Crystal record: Sb2TeO6 (Ccce)

This crystal was derived from Bi2SeO6 (Ccce; itself a constructed crystal) by replacing Bi by Sb, then replacing Se by Te.

How was it computed?
Structure relaxed by HSE06 in the program VASP. Relaxed separately: r2SCAN (VASP) and the machine-learned potential SevenNet-l3i5.

Computing times, on virtual CPUs of a shared Intel Xeon server
Method | k-points | One run
HSE06 (VASP) | 2×2×2 | 6.6 min on 12 CPUs
r2SCAN (VASP) | 4×4×4 | 4.9 min on 2 CPUs
SCAN (VASP) | 4×4×4 | 14 min on 1 CPU
TASK (VASP) | 4×4×4 | 8 min on 1 CPU
Hartree-Fock (VASP) | 3×3×2 | 13 min on 16 CPUs
HSE06+BSE (VASP) | 5×5×5 | 43 min on 16 CPUs
SevenNet-l3i5 | n/a | 1.2 s on 1 CPU
One run is the wall time to compute the 18-atom cell from scratch, at fixed geometry with those k-points, plus any analysis of its bands, orbitals and charges, which differs between methods. Semilocal runs correct the energies, forces and stresses of HSE06 (VASP) for a coarse k-mesh, and a single run's time leaves them out. The time of a method with +BSE in its name includes its semilocal bands and screening, but not the run whose gap it borrows.

A machine-learned potential finds that this structure, once disturbed, distorts and gains at least 85 meV per atom. Spin-orbit coupling is left out of the properties listed below, though the crystal holds Sb and Te. Optical values are for the mean permittivity over polarisations, from direct transitions, broadened by 0.1 eV or more, and lack excitons, local fields and phonons. They have a k-mesh of their own (6×6×6), which can leave them a few per cent off. For HSE06 they come from its own bands, often on a coarser mesh. The onset of absorption is not the band gap. In tests on known crystals, it was typically 23% too low in PBEsol and 8% too low in r2SCAN, but 9% too high with the hybrid HSE06. In tests on transparent crystals, the index at 589 nm was typically 11% too high in PBEsol and 6% too high in r2SCAN, and 3 or 4% off with the hybrid HSE06. The HSE06 k-mesh is coarse, which can put its gap about 0.1 eV off.

Where are the atoms?
{"space_group": "Ccce (No. 68, origin choice 1)", "abc_angstrom": [5.504, 15.933, 5.53], "angles": [90, 90, 90], "sites": [["O", "8h", 0.25, 0.25, 0.2296], ["O", "16i", 0.322, 0.0753, 0.3245], ["Te", "4a", 0, 0, 0], ["Sb", "8f", 0, 0.3243, 0]]}

What is known of its stability?
At 0 K, SevenNet-l3i5 finds it unstable, with imaginary vibration at the zone centre (down to 155i cm⁻¹).

What does the calculation predict?
Band gap (eV): HSE06 gives 2.17, r2SCAN gives 1.39
Formation energy (eV/atom): HSE06 gives −0.912, r2SCAN gives −1.066, SevenNet-l3i5 gives −0.974
Volume per atom (Å³): HSE06 gives 13.47, r2SCAN gives 13.55, SevenNet-l3i5 gives 13.97
Onset of strong absorption (10 per μm), in eV: HSE06 gives 3.39, r2SCAN gives 2.39
Reflectance at 589 nm (%): HSE06 gives 17.1, r2SCAN gives 24.3

In HSE06 the gap is indirect. Hartree-Fock typically makes a semiconductor's gap 5.9 eV too wide. Hartree-Fock in the program VASP disagrees on the band gap, giving 8.97 eV. PBEsol in the program VASP disagrees on the band gap, giving 0.77 eV. Excitons were added by the Bethe-Salpeter equation (HSE06+BSE, in VASP), on r2SCAN bands moved rigidly to the gap of HSE06. In tests, such excitons' binding energies lay 10 to 90% above those of published calculations. The ions are held still. In a polar crystal their screening weakens the real binding, at times severalfold if it is well under 1 eV. In HSE06+BSE, the lowest direct exciton's binding energy is 0.32 eV. The binding energy counts from the smallest direct gap, and that exciton is dark or weak.